Relaxed structures from a DFT study of GaEt3 adsorbed on bare Ge(100), with buckled dimers (p(2×2))

They can include metastable forms and reference structures, such as a clean host or a free molecule. Learned potentials proposed many of the starting structures, and made any amorphous part.

A slab (C6GaGe56H31), relaxed in r2SCAN+rVV10 with the first 32 atoms held:
94
Lattice="11.3135 0 0 0 11.3135 0 0 0 31" pbc="T T F"
H 3.683 0.842 5.007
H 9.322 0.855 5
H 4.815 1.974 5.007
H 10.459 1.992 5
H 0.855 3.665 5
H 6.498 3.683 5.007
H 1.992 4.802 5
H 7.63 4.815 5.007
H 3.665 6.511 5
H 9.34 6.498 5.007
H 4.802 7.649 5
H 10.472 7.63 5.007
H 0.842 9.34 5.007
H 6.511 9.322 5
H 1.974 10.472 5.007
H 7.649 10.459 5
Ge 2.828 0 5.938
Ge 8.485 0 5.938
Ge 0 2.828 5.938
Ge 5.657 2.828 5.938
Ge 2.828 5.657 5.938
Ge 8.485 5.657 5.938
Ge 0 8.485 5.938
Ge 5.657 8.485 5.938
Ge 1.414 1.414 7.353
Ge 7.071 1.414 7.353
Ge 4.243 4.243 7.353
Ge 9.899 4.243 7.353
Ge 1.414 7.071 7.353
Ge 7.071 7.071 7.353
Ge 4.243 9.899 7.353
Ge 9.899 9.899 7.353
Ge 11.304 0.015 8.761
Ge 8.534 2.788 8.757
Ge 2.782 2.872 8.758
Ge 5.649 5.668 8.762
Ge 11.311 5.654 8.764
Ge 2.871 8.451 8.761
Ge 8.441 8.525 8.766
Ge 5.67 11.287 8.752
Ge 4.221 1.413 10.054
Ge 7.108 4.231 10.077
Ge 9.862 7.087 10.104
Ge 1.433 9.887 10.087
Ge 9.916 1.394 10.266
Ge 1.383 4.266 10.256
Ge 4.266 7.064 10.259
Ge 7.05 9.915 10.27
Ge 5.669 2.796 11.396
Ge 2.821 0.021 11.479
Ge 8.455 5.673 11.511
Ge 0.002 8.491 11.466
Ge 8.481 0 11.726
Ge 11.283 2.856 11.724
Ge 2.817 5.672 11.691
Ge 5.657 8.486 11.743
Ge 4.279 4.102 12.894
Ge 7.109 1.594 13.044
Ge 1.431 7.224 13.045
Ge 1.516 1.451 13.06
Ge 9.716 4.215 13.088
Ge 7.211 7.108 13.11
Ge 9.866 9.744 13.066
Ge 4.073 9.869 13.069
Ge 4.998 0.675 13.837
Ge 10.62 6.34 13.868
Ge 0.688 10.609 13.868
Ge 6.273 5.007 13.997
Ge 3.319 2.425 14.463
Ge 8.033 3.254 14.715
Ge 8.935 8.053 14.702
Ge 2.382 8.906 14.677
H 1.3 5.055 15.265
H 4.338 5.825 15.325
H 0.259 2.855 15.927
H 5.439 4.444 15.855
C 4.71 5.224 16.162
C 1.339 4.708 16.307
H 10.53 4.161 16.475
C 0.212 3.721 16.597
Ga 3.152 3.93 16.597
H 1.252 5.603 16.935
H 6.091 6.688 17.037
H 4.995 1.409 17.101
C 5.234 6.066 17.313
H 0.268 3.336 17.619
H 4.453 6.74 17.673
H 5.811 2.817 17.767
C 5.009 2.096 17.954
C 3.657 2.781 18.133
H 5.539 5.438 18.153
H 2.87 2.043 18.309
H 5.303 1.512 18.831
H 3.675 3.429 19.017

A slab (C6GaGe56H31), relaxed in r2SCAN+rVV10 with the first 32 atoms held:
94
Lattice="11.3135 0 0 0 11.3135 0 0 0 31" pbc="T T F"
H 3.683 0.842 5.007
H 9.322 0.855 5
H 4.815 1.974 5.007
H 10.459 1.992 5
H 0.855 3.665 5
H 6.498 3.683 5.007
H 1.992 4.802 5
H 7.63 4.815 5.007
H 3.665 6.511 5
H 9.34 6.498 5.007
H 4.802 7.649 5
H 10.472 7.63 5.007
H 0.842 9.34 5.007
H 6.511 9.322 5
H 1.974 10.472 5.007
H 7.649 10.459 5
Ge 2.828 0 5.938
Ge 8.485 0 5.938
Ge 0 2.828 5.938
Ge 5.657 2.828 5.938
Ge 2.828 5.657 5.938
Ge 8.485 5.657 5.938
Ge 0 8.485 5.938
Ge 5.657 8.485 5.938
Ge 1.414 1.414 7.353
Ge 7.071 1.414 7.353
Ge 4.243 4.243 7.353
Ge 9.899 4.243 7.353
Ge 1.414 7.071 7.353
Ge 7.071 7.071 7.353
Ge 4.243 9.899 7.353
Ge 9.899 9.899 7.353
Ge 11.3 0.009 8.756
Ge 8.527 2.789 8.761
Ge 2.785 2.873 8.761
Ge 0.012 5.641 8.76
Ge 5.651 5.665 8.762
Ge 2.875 8.441 8.757
Ge 8.442 8.528 8.759
Ge 5.662 11.308 8.763
Ge 4.217 1.439 10.089
Ge 7.089 4.219 10.09
Ge 9.877 7.083 10.075
Ge 1.435 9.879 10.068
Ge 9.922 1.4 10.258
Ge 1.395 4.261 10.268
Ge 4.263 7.047 10.26
Ge 7.052 9.921 10.258
Ge 0.008 8.472 11.443
Ge 5.667 2.821 11.48
Ge 8.486 5.66 11.475
Ge 2.812 11.311 11.459
Ge 8.479 0.014 11.707
Ge 0.006 2.82 11.728
Ge 2.84 5.648 11.725
Ge 5.643 8.499 11.711
Ge 7.178 7.085 13.048
Ge 9.911 9.776 12.989
Ge 4.07 9.889 13.023
Ge 1.583 1.447 13.07
Ge 7.091 1.56 13.061
Ge 4.21 4.074 13.076
Ge 9.741 4.195 13.065
Ge 1.471 7.236 13.052
Ge 10.673 6.307 13.837
Ge 4.984 0.658 13.933
Ge 6.348 4.939 13.866
Ge 0.711 10.627 13.884
Ge 8.974 8.032 14.485
Ge 3.26 2.39 14.716
Ge 8.046 3.248 14.688
Ge 2.423 8.922 14.682
H 6.18 9.65 15.346
H 8.25 11.157 15.499
H 5.75 0.022 15.751
H 10.899 11.165 15.857
C 6.319 10.415 16.113
C 7.763 10.726 16.382
H 8.621 5.903 16.73
H 0.064 8.762 16.701
Ga 8.811 9.064 16.875
C 11.148 10.903 16.905
H 5.763 10.107 17.001
H 0.904 11.095 17.047
H 7.87 0.144 17.189
C 10.74 9.473 17.238
H 10.597 0.327 17.495
H 6.86 7.528 17.531
C 8.602 6.261 17.766
C 7.897 7.612 17.873
H 9.642 6.321 18.099
H 10.922 9.281 18.301
H 8.115 5.482 18.36
H 7.844 7.923 18.924

A slab (C6GaGe56H31), relaxed in r2SCAN+rVV10 with the first 32 atoms held:
94
Lattice="11.3135 0 0 0 11.3135 0 0 0 31" pbc="T T F"
H 3.683 0.842 5.007
H 9.322 0.855 5
H 4.815 1.974 5.007
H 10.459 1.992 5
H 0.855 3.665 5
H 6.498 3.683 5.007
H 1.992 4.802 5
H 7.63 4.815 5.007
H 3.665 6.511 5
H 9.34 6.498 5.007
H 4.802 7.649 5
H 10.472 7.63 5.007
H 0.842 9.34 5.007
H 6.511 9.322 5
H 1.974 10.472 5.007
H 7.649 10.459 5
Ge 2.828 0 5.938
Ge 8.485 0 5.938
Ge 0 2.828 5.938
Ge 5.657 2.828 5.938
Ge 2.828 5.657 5.938
Ge 8.485 5.657 5.938
Ge 0 8.485 5.938
Ge 5.657 8.485 5.938
Ge 1.414 1.414 7.353
Ge 7.071 1.414 7.353
Ge 4.243 4.243 7.353
Ge 9.899 4.243 7.353
Ge 1.414 7.071 7.353
Ge 7.071 7.071 7.353
Ge 4.243 9.899 7.353
Ge 9.899 9.899 7.353
Ge 11.303 0.009 8.76
Ge 8.529 2.792 8.76
Ge 2.785 2.869 8.763
Ge 0.012 5.633 8.754
Ge 5.649 5.67 8.76
Ge 2.878 8.444 8.757
Ge 8.441 8.528 8.759
Ge 5.655 11.31 8.765
Ge 4.202 1.429 10.102
Ge 7.088 4.225 10.086
Ge 9.876 7.07 10.061
Ge 1.444 9.881 10.073
Ge 9.923 1.404 10.257
Ge 1.396 4.258 10.268
Ge 4.267 7.053 10.262
Ge 7.048 9.925 10.255
Ge 0.009 8.453 11.41
Ge 2.789 0.012 11.5
Ge 5.658 2.829 11.466
Ge 8.475 5.672 11.479
Ge 8.477 0.018 11.698
Ge 0.002 2.826 11.735
Ge 2.834 5.658 11.717
Ge 5.638 8.514 11.719
Ge 9.938 9.767 12.917
Ge 1.473 7.248 13.042
Ge 1.558 1.457 13.106
Ge 7.092 1.574 13.052
Ge 4.217 4.093 13.059
Ge 9.738 4.21 13.061
Ge 7.18 7.109 13.064
Ge 4.069 9.887 13.062
Ge 10.679 6.319 13.823
Ge 4.956 0.703 13.861
Ge 6.35 4.958 13.87
Ge 0.637 10.661 13.994
Ge 9.002 8.063 14.462
Ge 3.275 2.411 14.697
Ge 8.048 3.261 14.679
Ge 2.404 8.919 14.698
H 6.888 10.184 15.13
H 9.903 11.234 15.498
H 11.285 10.112 15.926
H 7.461 0.266 16.038
C 6.853 10.673 16.11
C 10.424 10.707 16.304
H 5.81 10.997 16.276
H 9.35 5.961 16.814
Ga 9.213 9.126 16.834
H 0.19 1.136 17.093
C 7.353 9.74 17.205
H 6.705 8.864 17.297
C 10.844 0.329 17.427
H 11.179 7.616 17.423
C 9.464 6.35 17.832
C 10.168 7.706 17.838
H 9.962 0.8 17.869
H 7.34 10.245 18.177
H 0.047 11.1 18.221
H 8.459 6.416 18.256
H 10.01 5.593 18.404
H 10.296 8.057 18.869

A slab (C6GaGe56H31), relaxed in r2SCAN+rVV10 with the first 32 atoms held:
94
Lattice="11.3135 0 0 0 11.3135 0 0 0 31" pbc="T T F"
H 3.683 0.842 5.007
H 9.322 0.855 5
H 4.815 1.974 5.007
H 10.459 1.992 5
H 0.855 3.665 5
H 6.498 3.683 5.007
H 1.992 4.802 5
H 7.63 4.815 5.007
H 3.665 6.511 5
H 9.34 6.498 5.007
H 4.802 7.649 5
H 10.472 7.63 5.007
H 0.842 9.34 5.007
H 6.511 9.322 5
H 1.974 10.472 5.007
H 7.649 10.459 5
Ge 2.828 0 5.938
Ge 8.485 0 5.938
Ge 0 2.828 5.938
Ge 5.657 2.828 5.938
Ge 2.828 5.657 5.938
Ge 8.485 5.657 5.938
Ge 0 8.485 5.938
Ge 5.657 8.485 5.938
Ge 1.414 1.414 7.353
Ge 7.071 1.414 7.353
Ge 4.243 4.243 7.353
Ge 9.899 4.243 7.353
Ge 1.414 7.071 7.353
Ge 7.071 7.071 7.353
Ge 4.243 9.899 7.353
Ge 9.899 9.899 7.353
Ge 11.308 0.004 8.761
Ge 8.521 2.792 8.757
Ge 2.791 2.868 8.76
Ge 0.014 5.649 8.757
Ge 5.643 5.67 8.762
Ge 2.875 8.438 8.763
Ge 8.442 8.527 8.759
Ge 5.666 11.3 8.757
Ge 4.234 1.433 10.08
Ge 7.083 4.223 10.082
Ge 9.881 7.089 10.074
Ge 1.441 9.874 10.086
Ge 9.913 1.395 10.248
Ge 1.41 4.275 10.256
Ge 4.261 7.051 10.277
Ge 7.035 9.907 10.261
Ge 8.441 5.705 11.441
Ge 2.834 0.007 11.466
Ge 5.626 2.853 11.461
Ge 11.308 8.484 11.467
Ge 0.007 2.831 11.685
Ge 2.844 5.644 11.745
Ge 5.661 8.474 11.747
Ge 8.481 11.303 11.698
Ge 1.564 1.457 13.036
Ge 7.028 1.504 13.01
Ge 9.774 4.271 12.967
Ge 9.849 9.744 13.048
Ge 4.275 4.106 13.07
Ge 7.202 7.044 13.069
Ge 1.448 7.23 13.063
Ge 4.069 9.858 13.077
Ge 10.606 6.398 13.834
Ge 0.661 10.645 13.818
Ge 4.888 0.698 13.869
Ge 6.157 5.159 14.265
Ge 7.901 3.369 14.355
Ge 3.236 2.43 14.654
Ge 8.889 8.053 14.652
Ge 2.33 8.96 14.676
H 8.798 0.184 15.494
H 11.103 1.26 15.61
H 3.661 6.192 15.761
H 4.824 7.516 15.755
H 0.673 5.103 15.944
Ga 9.531 3.146 16.129
C 5.707 5.572 16.148
C 4.567 6.572 16.243
C 9.369 0.227 16.427
C 10.368 1.382 16.419
H 9.86 10.57 16.547
H 5.451 4.624 16.628
H 6.617 5.95 16.621
H 9.594 5.656 16.679
C 0.331 4.979 16.978
C 10.127 4.781 17.06
H 8.645 0.324 17.24
H 10.946 1.418 17.347
H 4.312 6.801 17.282
H 0.877 4.123 17.38
H 0.653 5.867 17.531
H 9.82 4.665 18.106

A slab (C6GaGe56H31), relaxed in r2SCAN+rVV10 with the first 32 atoms held:
94
Lattice="11.3135 0 0 0 11.3135 0 0 0 31" pbc="T T F"
H 3.683 0.842 5.007
H 9.322 0.855 5
H 4.815 1.974 5.007
H 10.459 1.992 5
H 0.855 3.665 5
H 6.498 3.683 5.007
H 1.992 4.802 5
H 7.63 4.815 5.007
H 3.665 6.511 5
H 9.34 6.498 5.007
H 4.802 7.649 5
H 10.472 7.63 5.007
H 0.842 9.34 5.007
H 6.511 9.322 5
H 1.974 10.472 5.007
H 7.649 10.459 5
Ge 2.828 0 5.938
Ge 8.485 0 5.938
Ge 0 2.828 5.938
Ge 5.657 2.828 5.938
Ge 2.828 5.657 5.938
Ge 8.485 5.657 5.938
Ge 0 8.485 5.938
Ge 5.657 8.485 5.938
Ge 1.414 1.414 7.353
Ge 7.071 1.414 7.353
Ge 4.243 4.243 7.353
Ge 9.899 4.243 7.353
Ge 1.414 7.071 7.353
Ge 7.071 7.071 7.353
Ge 4.243 9.899 7.353
Ge 9.899 9.899 7.353
Ge 2.777 2.867 8.747
Ge 8.527 2.789 8.757
Ge 0.002 5.648 8.765
Ge 5.643 5.693 8.757
Ge 2.87 8.449 8.765
Ge 8.443 8.515 8.764
Ge 0.009 11.312 8.767
Ge 5.67 11.296 8.758
Ge 4.191 1.411 10.054
Ge 7.079 4.237 10.055
Ge 9.869 7.077 10.107
Ge 1.456 9.879 10.117
Ge 9.921 1.384 10.246
Ge 1.397 4.263 10.255
Ge 4.277 7.087 10.279
Ge 7.056 9.902 10.263
Ge 5.628 2.832 11.361
Ge 8.484 5.605 11.498
Ge -0.001 8.476 11.479
Ge 2.903 11.264 11.509
Ge 0.017 2.803 11.703
Ge 2.825 5.678 11.696
Ge 8.492 11.307 11.695
Ge 5.653 8.524 11.782
Ge 6.947 1.497 12.869
Ge 1.549 1.373 13.018
Ge 4.269 4.138 12.974
Ge 9.806 4.191 13.085
Ge 7.259 7.127 13.075
Ge 1.475 7.238 13.069
Ge 9.878 9.748 13.063
Ge 4.194 9.993 13.188
Ge 6.375 4.997 13.822
Ge 10.659 6.354 13.863
Ge 0.717 10.569 13.871
Ge 3.462 2.235 14.318
Ge 7.946 3.178 14.413
Ge 5.315 0.549 14.466
Ge 8.967 8.034 14.683
Ge 2.443 8.927 14.69
H 0.771 3.449 15.328
H 8.466 10.845 15.346
H 1.948 4.761 15.382
H 10.173 1.372 15.625
C 1.606 3.861 15.903
C 2.73 2.846 16.055
Ga 7.041 1.424 16.219
C 8.524 0.107 16.274
C 9.919 0.695 16.447
H 10.687 11.221 16.475
H 2.384 1.943 16.567
H 3.558 3.254 16.637
H 5.565 4.222 16.66
H 1.214 4.171 16.876
H 8.294 10.717 17.081
H 10.018 1.266 17.374
H 7.138 4.404 17.415
C 6.151 3.954 17.547
C 6.244 2.445 17.728
H 5.256 2.012 17.914
H 5.677 4.442 18.404
H 6.861 2.208 18.602

The free adsorbate (C6GaH15), relaxed in r2SCAN+rVV10:
22
C6GaH15
Ga -0.148 0.045 -0.38
C 1.843 2.061 0.144
C 1.402 1.11 -0.978
H 2.713 2.658 -0.143
H 1.05 2.765 0.415
H 2.114 1.518 1.054
H 2.229 0.445 -1.242
H 1.154 1.682 -1.876
C -3.091 -0.277 -0.225
C -1.988 0.597 -0.82
H -3.036 -0.305 0.865
H -4.091 0.077 -0.49
H -3.013 -1.311 -0.571
H -2.07 0.635 -1.913
H -2.104 1.639 -0.497
C 1.611 -1.969 0.897
C 0.155 -1.517 0.785
H 2.012 -2.271 -0.074
H 2.254 -1.166 1.266
H 1.732 -2.818 1.574
H -0.244 -1.261 1.775
H -0.481 -2.337 0.435
